Relaxed structures from a DFT study of these cases:
- tetrakis(dimethylamido)hafnium adsorbed on a full inhibitor layer of (dimethylamino)trimethylsilane (bound by SiMe3(NMe2) + H* → SiC3H9* + C2H7N; 3.4 per nm²) on amorphous InGaZnO4 with 6.9 OH per nm²
- the reaction O-H* + Hf(NMe2)4 → O-Hf(NMe2)3* + HNMe2 (Hf(NMe2)4 = tetrakis(dimethylamido)hafnium) at a full inhibitor layer of (dimethylamino)trimethylsilane (bound by SiMe3(NMe2) + H* → SiC3H9* + C2H7N; 3.4 per nm²) on amorphous InGaZnO4 with 6.9 OH per nm²
- the reaction O-[C3H9Si]* + Hf(NMe2)4 → O-Hf(NMe2)3* + [C3H9Si]NMe2 (Hf(NMe2)4 = tetrakis(dimethylamido)hafnium) at a full inhibitor layer of (dimethylamino)trimethylsilane (bound by SiMe3(NMe2) + H* → SiC3H9* + C2H7N; 3.4 per nm²) on amorphous InGaZnO4 with 6.9 OH per nm²
- tetrakis(dimethylamido)hafnium adsorbed on a full inhibitor layer of (dimethylamino)trimethylsilane (bound by SiMe3(NMe2) + H* → SiC3H9* + C2H7N; 3.4 per nm²), less one molecule per cell, on amorphous InGaZnO4 with 6.9 OH per nm²
- the reaction O-H* + Hf(NMe2)4 → O-Hf(NMe2)3* + HNMe2 (Hf(NMe2)4 = tetrakis(dimethylamido)hafnium) at a full inhibitor layer of (dimethylamino)trimethylsilane (bound by SiMe3(NMe2) + H* → SiC3H9* + C2H7N; 3.4 per nm²), less one molecule per cell, on amorphous InGaZnO4 with 6.9 OH per nm²
- the reaction O-[C3H9Si]* + Hf(NMe2)4 → O-Hf(NMe2)3* + [C3H9Si]NMe2 (Hf(NMe2)4 = tetrakis(dimethylamido)hafnium) at a full inhibitor layer of (dimethylamino)trimethylsilane (bound by SiMe3(NMe2) + H* → SiC3H9* + C2H7N; 3.4 per nm²), less one molecule per cell, on amorphous InGaZnO4 with 6.9 OH per nm²

They can include metastable forms and reference structures, such as a clean host or a free molecule. Learned potentials proposed many of the starting structures, and made any amorphous part.

A slab (C20Ga12H70HfIn12N4O55Si4Zn12), relaxed in r2SCAN+rVV10 with the first 49 atoms held:
190
Lattice="10.829 0 0 0.3179 10.7511 0 0 0 35" pbc="T T F"
H 6.159 1.301 6.038
H 9.985 6.903 6
O 6.706 1.677 6.732
H 1.831 8.44 6.737
O 10.09 6.826 6.95
O 8.868 9.608 7.05
H 6.772 5.285 7.134
O 2.513 8.651 7.381
H 3.297 10.146 7.561
Zn 3.717 7.121 7.902
Zn 6.086 3.032 8.03
O 6.423 4.947 7.963
O 2.601 5.678 8.016
In 7.698 0.346 8.124
Zn 0.766 6.134 8.088
Ga 9.493 8.29 8.071
O 3.888 10.652 8.162
O 5.386 7.717 8.442
O 4.489 2.702 9.114
O 0.259 7.92 9.051
O 1.716 3.176 9.243
Zn 1.709 9.127 9.236
Ga 4.83 9.322 9.173
O 7.258 2.042 9.269
In 2.622 1.39 9.402
H 9.552 5.044 9.396
O 10.501 5.272 9.447
O 6.345 10.305 9.376
O 8.415 7.617 9.45
In 3.377 4.463 9.578
In 6.727 6.307 9.645
O 9.246 10.389 9.787
O 0.994 0.127 9.881
O 3.435 8.629 10.243
In 5.629 1.426 10.6
O 8.09 4.944 10.619
O 4.987 5.459 10.582
Ga 10.218 0.599 10.681
O 9.913 2.411 10.734
Zn 8.079 2.971 10.749
In 10.23 7.105 10.838
In 7.68 9.351 10.783
In 0.573 3.853 10.89
O 3.678 0.929 11.12
O 2.184 5.177 11.183
Zn 4.381 7.154 11.381
O 6.287 7.765 11.385
O 6.467 2.804 11.964
Zn 2.419 8.977 11.968
O 0.575 8.513 11.857
O 6.516 0.064 11.951
O 10.399 5.567 12.207
Zn 5.704 4.59 12.292
O 1.517 2.305 12.39
Ga 8.688 4.969 12.436
O 8.776 8.343 12.375
O 10.015 0.416 12.537
Ga 2.935 1.201 12.774
O 3.237 7.353 12.885
Ga 10.244 9.404 12.959
O 8.911 3.303 13.192
O 7.177 5.706 13.203
Ga 7.152 7.561 13.183
In 2.29 5.407 13.283
O 2.869 10.22 13.354
In 6.404 1.25 13.573
O 4.23 4.577 13.579
In 10.836 2.245 13.834
O 4.316 1.633 13.936
O 5.913 8.492 14.209
Zn 4.049 8.564 14.182
O 0.83 4.138 14.351
O 10.771 9.654 14.721
Ga 4.589 3.258 14.771
Ga 8.241 3.314 14.931
O 7.578 10.701 14.899
O 6.444 2.936 14.967
O 8.218 7.728 15.039
Zn 1.83 10.299 15.036
O 1.904 6.161 15.26
Zn 9.032 0.228 15.541
O 1.359 1.365 15.482
O 9.452 2.018 15.453
H 2.137 7.082 15.491
Ga 7.03 9.108 15.62
O 9.067 4.747 15.657
O 2.781 8.72 15.673
Ga 0.289 5.162 15.769
H 5.027 5.805 15.817
Zn 10.199 8.335 15.887
H 3.114 4.416 16.153
O 3.483 3.522 16.262
Ga 8.495 6.347 16.264
H 4.116 0.768 16.385
H 3.182 8.772 16.549
O 10.331 6.665 16.612
H 4.836 7.307 16.707
H 5.68 1.429 16.831
C 4.817 6.221 16.809
O 9.001 9.577 16.9
H 3.812 5.929 17.11
O 6.081 9.109 17.138
C 4.771 0.984 17.241
In 1.871 2.347 17.19
H 0.276 0.088 17.346
H 7.375 3.856 17.332
O 0.876 4.254 17.397
H 1.596 7.193 17.608
O 7.476 6.632 17.685
H 4.296 1.712 17.898
H 5.802 3.328 17.906
H 2.862 9.948 17.909
H 7.423 1.185 18.104
H 9.07 1.781 18.058
C 6.614 4.022 18.097
Si 6.117 5.818 18.081
H 0.875 9.278 18.123
Si 5.331 10.127 18.15
C 0.412 10.257 18.262
Si 9.397 10.097 18.417
H 3.557 8.404 18.451
C 3.629 9.488 18.53
C 8.399 1.089 18.582
C 1.605 6.791 18.616
Si 0.772 5.145 18.824
H 9.163 5.76 18.799
H 0.644 0.027 19.042
H 7.078 3.763 19.049
H 2.638 6.696 18.952
O 2.014 1.819 19.138
H 1.129 7.516 19.277
H 8.019 8.273 19.266
H 4.317 2.933 19.391
H 9.447 4.147 19.444
C 9.839 5.168 19.412
H 8.271 1.447 19.606
C 8.905 8.786 19.644
H 3.365 9.755 19.554
H 5.299 7.466 19.724
H 9.705 8.042 19.694
C 5.542 6.403 19.757
C 6.07 10.288 19.86
H 7.062 10.715 19.943
H 5.796 2.207 20.028
H 2.788 4.206 20.019
H 4.65 5.872 20.095
H 10.262 1.928 20.21
C 4.915 2.81 20.294
C 1.771 4.499 20.267
H 6.091 9.305 20.336
H 5.059 0.157 20.441
H 9.79 5.571 20.428
H 6.321 6.261 20.512
H 1.177 9.283 20.512
H 5.29 3.8 20.589
H 8.703 9.14 20.653
H 1.268 3.704 20.818
H 1.835 5.344 20.964
H 10.479 10.464 21.011
H 2.51 8.293 21.088
Hf 2.198 1.539 21.151
N 10.514 1.786 21.186
N 4.139 2.215 21.348
C 1.836 9.119 21.363
C 9.876 0.544 21.645
H 8.781 0.629 21.649
H 10.412 3.839 21.732
N 2.582 10.306 21.71
H 8.862 2.978 21.802
C 9.942 2.893 21.976
H 1.222 8.762 22.208
H 4.295 9.205 22.29
H 5.809 1.589 22.487
C 4.928 2.25 22.562
H 10.21 0.333 22.66
C 3.579 9.933 22.702
H 5.309 3.265 22.758
H 2.798 4.146 22.794
H 3.825 0.045 23.049
H 10.116 2.688 23.029
N 1.9 2.275 23.106
H 4.338 1.945 23.424
C 2.226 3.609 23.552
H 3.109 9.465 23.581
H 1.327 4.208 23.787
H 1.148 0.488 23.917
C 1.362 1.517 24.211
H 2.832 3.591 24.473
H 0.433 1.952 24.627
H 2.073 1.479 25.054

A slab (C18Ga12H63HfIn12N3O55Si4Zn12), relaxed in r2SCAN+rVV10 with the first 49 atoms held:
180
Lattice="10.829 0 0 0.3179 10.7511 0 0 0 35" pbc="T T F"
H 6.159 1.301 6.038
H 9.985 6.903 6
O 6.706 1.677 6.732
H 1.831 8.44 6.737
O 10.09 6.826 6.95
O 8.868 9.608 7.05
H 6.772 5.285 7.134
O 2.513 8.651 7.381
H 3.297 10.146 7.561
Zn 3.717 7.121 7.902
Zn 6.086 3.032 8.03
O 6.423 4.947 7.963
O 2.601 5.678 8.016
In 7.698 0.346 8.124
Zn 0.766 6.134 8.088
Ga 9.493 8.29 8.071
O 3.888 10.652 8.162
O 5.386 7.717 8.442
O 4.489 2.702 9.114
O 0.259 7.92 9.051
O 1.716 3.176 9.243
Zn 1.709 9.127 9.236
Ga 4.83 9.322 9.173
O 7.258 2.042 9.269
In 2.622 1.39 9.402
H 9.552 5.044 9.396
O 10.501 5.272 9.447
O 6.345 10.305 9.376
O 8.415 7.617 9.45
In 3.377 4.463 9.578
In 6.727 6.307 9.645
O 9.246 10.389 9.787
O 0.994 0.127 9.881
O 3.435 8.629 10.243
In 5.629 1.426 10.6
O 8.09 4.944 10.619
O 4.987 5.459 10.582
Ga 10.218 0.599 10.681
O 9.913 2.411 10.734
Zn 8.079 2.971 10.749
In 10.23 7.105 10.838
In 7.68 9.351 10.783
In 0.573 3.853 10.89
O 3.678 0.929 11.12
O 2.184 5.177 11.183
Zn 4.381 7.154 11.381
O 6.287 7.765 11.385
O 6.467 2.804 11.964
Zn 2.419 8.977 11.968
O 0.567 8.52 11.855
O 6.521 0.064 11.952
O 10.398 5.57 12.208
Zn 5.716 4.595 12.276
O 1.522 2.311 12.363
Ga 8.686 4.975 12.44
O 8.76 8.346 12.405
O 10.016 0.415 12.535
Ga 2.932 1.206 12.776
O 3.239 7.359 12.882
Ga 10.236 9.405 12.965
O 8.906 3.306 13.186
O 7.176 5.713 13.201
Ga 7.136 7.564 13.197
In 2.298 5.409 13.28
O 2.875 10.219 13.349
In 6.415 1.242 13.579
O 4.249 4.603 13.566
In 10.827 2.245 13.793
O 4.326 1.65 13.92
O 5.909 8.51 14.225
Zn 4.046 8.578 14.172
O 0.842 4.133 14.352
Ga 4.619 3.278 14.743
O 10.755 9.636 14.726
Ga 8.256 3.306 14.937
O 7.587 10.693 14.913
O 6.459 2.927 14.98
Zn 1.805 10.272 15.022
O 8.166 7.693 15.131
O 1.921 6.174 15.25
O 1.375 1.361 15.363
O 9.474 2.01 15.434
H 2.14 7.1 15.476
Zn 9.04 0.231 15.581
Ga 7.018 9.115 15.65
O 9.064 4.733 15.666
O 2.788 8.722 15.67
Ga 0.294 5.189 15.75
Zn 10.142 8.326 15.891
H 3.173 4.488 16.13
H 5.014 5.779 16.105
O 3.52 3.582 16.222
H 4.003 0.76 16.33
Ga 8.48 6.3 16.348
O 10.319 6.655 16.592
H 3.178 8.764 16.551
H 5.58 1.406 16.771
H 4.875 7.323 16.929
O 9.029 9.593 16.937
In 1.866 2.418 17.016
C 4.823 6.245 17.079
C 4.667 0.968 17.18
O 6.143 9.131 17.217
O 0.958 4.322 17.347
H 3.812 5.982 17.397
H 6.747 3.554 17.475
H 0.392 0.27 17.754
H 4.212 1.702 17.847
H 1.738 7.221 17.81
O 7.56 6.405 17.854
H 2.825 9.771 17.945
H 7.465 1.236 17.968
H 9.124 1.814 17.989
H 0.768 9.273 17.973
Si 5.283 10.152 18.141
Si 6.132 5.778 18.33
C 6.306 3.925 18.404
C 0.4 10.203 18.409
C 8.414 1.156 18.502
H 5.347 3.417 18.511
H 3.661 8.283 18.459
C 3.639 9.37 18.548
Si 9.376 10.146 18.459
C 1.2 6.939 18.717
H 0.241 7.443 18.699
O 2.041 1.782 18.924
Si 0.962 5.1 18.851
H 9.353 5.219 19.105
H 6.958 3.617 19.225
H 3.216 4.05 19.294
H 0.941 10.31 19.348
H 7.792 8.54 19.415
H 8.252 1.569 19.497
H 9.969 3.646 19.648
C 10.161 4.72 19.648
H 1.775 7.305 19.57
H 3.331 9.588 19.572
C 8.742 8.961 19.744
C 5.977 10.565 19.825
H 6.621 0.313 19.853
C 2.452 4.58 19.862
H 9.438 8.129 19.865
C 5.768 6.467 20.025
H 5.467 7.515 19.985
H 4.928 0.484 20.29
H 2.912 5.482 20.271
H 4.854 3.062 20.473
H 4.98 5.908 20.534
H 6.037 9.675 20.453
H 6.671 6.404 20.64
H 2.175 3.969 20.724
H 10.134 5.065 20.686
H 8.602 9.428 20.721
H 9.818 1.245 20.863
Hf 1.989 1.449 20.865
H 0.859 8.567 21.273
C 4.825 2.821 21.533
H 9.229 2.764 21.533
H 3.319 8.48 21.51
H 10.855 10.108 21.472
N 2.134 10.243 21.531
C 9.918 1.925 21.714
H 5.746 2.268 21.773
C 0.897 9.538 21.794
N 3.65 2.05 21.855
N 0.455 2.369 21.858
H 4.195 9.971 21.885
C 3.246 9.454 22.025
H 4.853 3.765 22.098
H 9.558 1.391 22.609
H 10.792 4.23 22.731
C 0.581 3.339 22.923
H 0.773 9.332 22.869
H 1.615 3.67 23.03
H 3.134 9.236 23.099
C 3.63 1.694 23.267
H 2.719 1.144 23.522
H 4.488 1.06 23.533
H 3.669 2.59 23.903
H 0.256 2.928 23.891

A slab (C12Ga12H46In12O55Si4Zn12), relaxed in r2SCAN+rVV10 with the first 49 atoms held:
153
Lattice="10.829 0 0 0.3179 10.7511 0 0 0 30" pbc="T T F"
H 6.159 1.301 6.038
H 9.985 6.903 6
O 6.706 1.677 6.732
H 1.831 8.44 6.737
O 10.09 6.826 6.95
O 8.868 9.608 7.05
H 6.772 5.285 7.134
O 2.513 8.651 7.381
H 3.297 10.146 7.561
Zn 3.717 7.121 7.902
Zn 6.086 3.032 8.03
O 6.423 4.947 7.963
O 2.601 5.678 8.016
In 7.698 0.346 8.124
Zn 0.766 6.134 8.088
Ga 9.493 8.29 8.071
O 3.888 10.652 8.162
O 5.386 7.717 8.442
O 4.489 2.702 9.114
O 0.259 7.92 9.051
O 1.716 3.176 9.243
Zn 1.709 9.127 9.236
Ga 4.83 9.322 9.173
O 7.258 2.042 9.269
In 2.622 1.39 9.402
H 9.552 5.044 9.396
O 10.501 5.272 9.447
O 6.345 10.305 9.376
O 8.415 7.617 9.45
In 3.377 4.463 9.578
In 6.727 6.307 9.645
O 9.246 10.389 9.787
O 0.994 0.127 9.881
O 3.435 8.629 10.243
In 5.629 1.426 10.6
O 8.09 4.944 10.619
O 4.987 5.459 10.582
Ga 10.218 0.599 10.681
O 9.913 2.411 10.734
Zn 8.079 2.971 10.749
In 10.23 7.105 10.838
In 7.68 9.351 10.783
In 0.573 3.853 10.89
O 3.678 0.929 11.12
O 2.184 5.177 11.183
Zn 4.381 7.154 11.381
O 6.287 7.765 11.385
O 6.467 2.804 11.964
Zn 2.419 8.977 11.968
O 0.558 8.514 11.876
O 6.579 0.07 11.98
O 1.534 2.351 12.101
O 10.397 5.541 12.209
Zn 5.693 4.578 12.269
Ga 8.676 4.986 12.443
O 9.949 0.35 12.517
O 8.75 8.324 12.458
Ga 2.892 1.193 12.854
O 3.303 7.321 12.901
Ga 7.096 7.56 13.099
Ga 10.259 9.344 13.069
O 8.899 3.302 13.196
O 7.18 5.731 13.216
In 2.319 5.416 13.265
O 3.068 10.104 13.321
In 10.745 2.182 13.436
In 6.543 1.239 13.618
O 4.277 4.613 13.617
O 4.452 1.652 13.864
Zn 4.108 8.605 14.15
O 6.013 8.473 14.269
O 1.633 1.333 14.43
O 0.939 4.034 14.5
Ga 4.727 3.246 14.728
O 1.366 6.53 14.824
O 10.784 9.616 14.806
O 6.597 2.938 15.023
Ga 8.407 3.356 15.006
O 7.417 0.006 15.1
Zn 1.862 10.295 15.142
H 1.864 7.282 15.222
O 9.719 2.087 15.437
O 9.138 4.944 15.52
O 8.375 7.897 15.582
Ga 0.227 5.316 15.739
O 2.818 8.649 15.656
Ga 7.033 9.155 15.678
Zn 9.217 0.285 15.763
H 5.117 5.647 15.953
In 1.5 2.562 16.072
H 3.987 0.474 16.197
O 3.545 3.349 16.176
Zn 10.322 8.405 16.226
H 3.526 4.243 16.541
Ga 8.568 6.36 16.578
H 3.138 8.623 16.564
H 5.038 7.186 16.774
H 5.405 1.272 16.877
C 4.847 6.118 16.906
O 10.394 6.669 16.943
O 1.372 0.668 16.981
C 4.482 0.745 17.135
H 3.767 6.012 17.065
O 0.89 4.225 17.21
O 6.215 9.083 17.282
H 0.52 0.413 17.365
O 10.043 10.002 17.362
H 3.835 1.437 17.67
H 6.163 3.161 17.699
O 7.487 5.894 17.883
H 2.745 9.568 18.228
Si 5.196 10.013 18.166
Si 5.963 5.548 18.31
H 3.633 8.022 18.318
H 7.964 1.35 18.517
C 5.86 3.709 18.595
C 3.632 9.068 18.626
H 1.341 6.848 18.746
H 9.618 1.787 18.926
H 4.863 3.361 18.87
H 9.214 3.966 18.874
Si 0.831 4.451 18.871
H 7.742 8.627 18.924
Si 9.741 10.123 18.988
H 2.812 5.929 19.11
C 8.794 1.118 19.19
H 1.294 2.026 19.251
H 2.777 2.97 19.301
C 1.744 6.007 19.314
H 6.544 3.432 19.404
H 9.217 7.793 19.408
C 9.909 4.537 19.491
H 9.545 5.563 19.503
C 8.648 8.721 19.521
C 1.722 2.973 19.587
H 6.464 0.43 19.736
H 3.514 9.053 19.712
H 1.253 10.688 19.723
H 5.67 7.512 19.798
C 5.876 10.587 19.809
C 5.608 6.43 19.915
H 0.917 8.964 19.882
C 0.483 9.961 19.985
H 8.487 1.372 20.207
H 4.785 0.465 20.263
H 4.634 6.187 20.346
H 1.631 6.233 20.378
H 9.847 4.141 20.509
H 6.062 9.758 20.494
H 6.375 6.135 20.638
H 8.367 8.802 20.574
H 1.681 2.985 20.68
H 11.072 10.102 21.044

A slab (C20Ga12H70HfIn12N4O55Si4Zn12), relaxed in r2SCAN+rVV10 with the first 49 atoms held:
190
Lattice="10.829 0 0 0.3179 10.7511 0 0 0 35" pbc="T T F"
H 6.159 1.301 6.038
H 9.985 6.903 6
O 6.706 1.677 6.732
H 1.831 8.44 6.737
O 10.09 6.826 6.95
O 8.868 9.608 7.05
H 6.772 5.285 7.134
O 2.513 8.651 7.381
H 3.297 10.146 7.561
Zn 3.717 7.121 7.902
Zn 6.086 3.032 8.03
O 6.423 4.947 7.963
O 2.601 5.678 8.016
In 7.698 0.346 8.124
Zn 0.766 6.134 8.088
Ga 9.493 8.29 8.071
O 3.888 10.652 8.162
O 5.386 7.717 8.442
O 4.489 2.702 9.114
O 0.259 7.92 9.051
O 1.716 3.176 9.243
Zn 1.709 9.127 9.236
Ga 4.83 9.322 9.173
O 7.258 2.042 9.269
In 2.622 1.39 9.402
H 9.552 5.044 9.396
O 10.501 5.272 9.447
O 6.345 10.305 9.376
O 8.415 7.617 9.45
In 3.377 4.463 9.578
In 6.727 6.307 9.645
O 9.246 10.389 9.787
O 0.994 0.127 9.881
O 3.435 8.629 10.243
In 5.629 1.426 10.6
O 8.09 4.944 10.619
O 4.987 5.459 10.582
Ga 10.218 0.599 10.681
O 9.913 2.411 10.734
Zn 8.079 2.971 10.749
In 10.23 7.105 10.838
In 7.68 9.351 10.783
In 0.573 3.853 10.89
O 3.678 0.929 11.12
O 2.184 5.177 11.183
Zn 4.381 7.154 11.381
O 6.287 7.765 11.385
O 6.467 2.804 11.964
Zn 2.419 8.977 11.968
O 0.559 8.522 11.862
O 6.574 0.06 11.99
O 1.532 2.372 12.09
O 10.401 5.563 12.212
Zn 5.721 4.572 12.253
Ga 8.675 5.008 12.436
O 9.913 0.337 12.514
O 8.738 8.303 12.474
Ga 2.89 1.171 12.844
O 3.289 7.314 12.895
Ga 7.069 7.548 13.089
Ga 10.248 9.326 13.057
O 7.186 5.733 13.217
O 8.892 3.414 13.309
In 2.353 5.382 13.262
O 3.157 10.061 13.313
In 10.694 2.208 13.393
O 4.317 4.616 13.589
In 6.531 1.156 13.678
O 4.454 1.663 13.834
Zn 4.165 8.545 14.165
O 1.575 1.237 14.32
O 6.069 8.309 14.411
O 0.809 3.996 14.475
Ga 4.776 3.251 14.702
O 10.764 9.481 14.802
O 6.623 2.877 15.029
Ga 8.43 3.416 15.141
O 1.819 6.158 15.148
Zn 1.868 10.196 15.087
O 7.701 10.534 15.098
O 9.712 2.036 15.355
H 2.102 7.071 15.394
Zn 9.202 0.229 15.574
O 2.867 8.587 15.65
Ga 0.258 5.229 15.848
H 4.043 0.385 15.916
Ga 7.018 8.976 15.902
In 1.499 2.458 15.953
O 3.486 3.489 16.047
H 3.224 4.424 16.005
O 9.092 4.857 16.084
O 8.348 7.78 16.33
Zn 10.257 8.447 16.396
H 5.446 1.176 16.633
H 3.196 8.632 16.555
O 1.415 0.571 16.859
C 4.464 0.749 16.857
O 10.685 6.684 16.978
H 7.492 1.343 17.059
H 0.547 0.317 17.223
H 3.84 1.552 17.231
O 0.892 3.991 17.213
O 10.1 10.208 17.303
Ga 8.87 6.304 17.395
O 5.994 9.064 17.388
H 3.639 5.665 17.574
H 8.679 2.51 17.686
H 2.127 6.565 17.8
C 8.063 1.641 17.942
H 5.86 5.607 17.969
Si 4.992 10.139 18.102
C 2.796 5.825 18.245
H 2.522 9.807 18.198
H 5.253 3.976 18.27
H 3.354 8.243 18.343
H 6.973 4.327 18.439
Si 9.144 0.254 18.605
H 2.314 1.885 18.609
Si 1.758 4.326 18.6
C 5.973 4.724 18.606
C 3.395 9.298 18.609
H 7.327 1.966 18.673
H 10.878 1.945 19.047
H 3.747 2.84 18.997
C 2.669 2.778 19.129
H 0.354 7.301 19.131
H 7.686 9.39 19.103
O 8.611 6.184 19.181
H 3.183 6.253 19.168
H 10.592 5.359 19.44
C 10.511 1.068 19.581
H 0.629 8.97 19.621
C 5.215 0.155 19.721
H 6.096 0.786 19.67
H 3.304 9.333 19.698
C 8.515 9.84 19.651
H 0.532 0.413 19.777
C 0.515 4.713 19.895
H 4.753 7.406 19.865
H 4.37 0.772 20.046
H 8.201 3.374 20.02
H 6.483 7.615 19.99
C 0.607 7.93 19.982
H 9.156 9.039 20.032
H 2.47 2.61 20.19
H 10.864 3.794 20.222
H 1.638 7.693 20.29
Si 5.762 5.276 20.391
H 10.128 1.407 20.549
H 6.615 2.745 20.522
C 5.627 7.12 20.453
H 5.693 10.148 20.491
H 8.119 10.381 20.51
H 3.328 4.853 20.763
H 0.947 5.206 20.766
C 7.501 3.302 20.853
N 10.508 7.771 21.078
Hf 9.043 6.305 21.216
C 4.252 4.593 21.274
H 4.268 3.509 21.397
N 7.155 4.648 21.358
H 5.484 7.498 21.464
H 7.256 8.947 21.549
H 7.954 2.715 21.65
H 10.705 9.791 21.664
H 9.756 3.078 21.92
C 10.811 8.774 22.077
H 4.193 5.04 22.268
H 1.021 8.687 22.434
H 0.542 3.419 22.521
N 10.044 5.064 22.568
C 7.424 8.674 22.583
C 10.3 3.649 22.666
N 8.055 7.378 22.7
C 6.796 4.513 22.79
H 6.077 3.704 22.946
H 10.148 8.694 22.937
H 8.036 9.468 23.045
H 1.203 5.615 23.076
H 6.45 8.695 23.099
H 6.374 5.445 23.158
H 7.7 4.301 23.362
C 10.996 5.729 23.443
H 10.796 6.793 23.539
H 10.029 3.251 23.658
C 8.151 7.076 24.12
H 8.604 6.105 24.295
H 10.967 5.296 24.455
H 7.157 7.085 24.595
H 8.75 7.836 24.65

A slab (C15Ga12H55HfIn12N3O55Si3Zn12), relaxed in r2SCAN+rVV10 with the first 49 atoms held:
168
Lattice="10.829 0 0 0.3179 10.7511 0 0 0 35" pbc="T T F"
H 6.159 1.301 6.038
H 9.985 6.903 6
O 6.706 1.677 6.732
H 1.831 8.44 6.737
O 10.09 6.826 6.95
O 8.868 9.608 7.05
H 6.772 5.285 7.134
O 2.513 8.651 7.381
H 3.297 10.146 7.561
Zn 3.717 7.121 7.902
Zn 6.086 3.032 8.03
O 6.423 4.947 7.963
O 2.601 5.678 8.016
In 7.698 0.346 8.124
Zn 0.766 6.134 8.088
Ga 9.493 8.29 8.071
O 3.888 10.652 8.162
O 5.386 7.717 8.442
O 4.489 2.702 9.114
O 0.259 7.92 9.051
O 1.716 3.176 9.243
Zn 1.709 9.127 9.236
Ga 4.83 9.322 9.173
O 7.258 2.042 9.269
In 2.622 1.39 9.402
H 9.552 5.044 9.396
O 10.501 5.272 9.447
O 6.345 10.305 9.376
O 8.415 7.617 9.45
In 3.377 4.463 9.578
In 6.727 6.307 9.645
O 9.246 10.389 9.787
O 0.994 0.127 9.881
O 3.435 8.629 10.243
In 5.629 1.426 10.6
O 8.09 4.944 10.619
O 4.987 5.459 10.582
Ga 10.218 0.599 10.681
O 9.913 2.411 10.734
Zn 8.079 2.971 10.749
In 10.23 7.105 10.838
In 7.68 9.351 10.783
In 0.573 3.853 10.89
O 3.678 0.929 11.12
O 2.184 5.177 11.183
Zn 4.381 7.154 11.381
O 6.287 7.765 11.385
O 6.467 2.804 11.964
Zn 2.419 8.977 11.968
O 0.557 8.512 11.878
O 6.574 0.064 11.987
O 1.53 2.364 12.104
Zn 5.722 4.576 12.246
O 10.41 5.563 12.218
Ga 8.687 5.001 12.435
O 9.943 0.34 12.517
O 8.74 8.314 12.476
Ga 2.891 1.185 12.847
O 3.279 7.32 12.893
Ga 7.078 7.544 13.084
Ga 10.253 9.335 13.069
O 8.909 3.361 13.232
O 7.194 5.726 13.216
In 2.342 5.397 13.27
O 3.11 10.087 13.314
In 10.728 2.188 13.436
O 4.313 4.638 13.582
In 6.523 1.186 13.656
O 4.447 1.69 13.843
Zn 4.124 8.578 14.155
O 6.028 8.374 14.323
O 1.623 1.285 14.387
O 0.877 4.002 14.504
Ga 4.779 3.285 14.7
O 10.763 9.528 14.816
O 6.615 2.9 15.018
Ga 8.42 3.373 15.046
Zn 1.845 10.251 15.134
O 7.678 10.629 15.118
O 1.798 6.219 15.162
O 9.678 2.026 15.366
H 2.075 7.134 15.406
Zn 9.17 0.239 15.688
O 2.849 8.639 15.666
O 9.126 4.877 15.798
Ga 0.281 5.248 15.846
Ga 6.973 9.045 15.794
H 3.952 0.534 15.954
In 1.616 2.526 16.01
O 8.322 7.821 16.015
O 3.567 3.566 16.11
H 3.313 4.503 16.091
Zn 10.261 8.418 16.341
H 3.196 8.66 16.565
H 5.393 1.267 16.665
O 1.398 0.657 16.934
C 4.419 0.822 16.898
Ga 8.673 6.268 16.98
O 10.537 6.658 16.98
O 0.937 4.061 17.246
H 0.52 0.437 17.285
O 5.947 9.072 17.276
O 10.083 10.11 17.347
H 3.819 1.587 17.383
H 7.645 1.501 17.856
H 9.27 2.17 18.004
Si 5.004 10.152 18.062
H 2.537 9.787 18.188
H 3.129 5.996 18.408
H 3.41 8.246 18.409
C 8.518 1.558 18.516
O 7.932 5.862 18.545
H 1.529 6.754 18.511
C 3.419 9.315 18.623
Si 1.403 4.312 18.832
Si 9.59 10.626 18.844
H 3.645 3.241 18.858
C 2.176 5.991 18.946
H 7.618 9.116 18.924
H 2.385 2.017 19.092
C 2.679 3.043 19.328
H 9.879 4.592 19.329
H 6.316 0.734 19.391
H 8.226 2.105 19.415
H 5.802 7.701 19.519
H 9.099 8.376 19.526
C 8.502 9.292 19.538
C 5.407 0.177 19.595
H 0.626 0.827 19.603
H 3.327 9.402 19.709
C 10.705 4.11 19.863
C 10.75 0.077 19.967
H 4.661 0.891 19.96
H 10.437 3.06 19.983
H 2.385 6.26 19.984
H 0.784 9.887 20.065
H 10.75 6.976 20.221
H 4.285 7.125 20.215
H 5.929 3.363 20.326
H 2.822 3.097 20.413
H 5.928 10.223 20.399
Hf 7.809 5.705 20.504
C 5.305 7.44 20.458
H 8.192 9.462 20.571
H 10.798 4.55 20.856
H 10.427 0.379 20.968
H 6.787 1.986 21.026
H 5.221 8.353 21.067
C 6.51 3.034 21.193
N 6.022 6.401 21.158
C 10.53 7.152 21.276
N 7.675 3.868 21.397
H 10.592 8.236 21.455
N 9.236 6.629 21.635
H 0.508 6.686 21.866
H 5.837 3.045 22.067
H 8.918 2.335 22.162
H 4.323 5.658 22.169
C 8.515 3.324 22.439
C 5.339 6.031 22.376
H 9.357 3.985 22.644
H 5.883 5.246 22.904
C 8.915 6.942 23.014
H 5.232 6.89 23.057
H 8.87 8.029 23.188
H 7.948 6.521 23.298
H 7.955 3.185 23.378
H 9.67 6.533 23.703
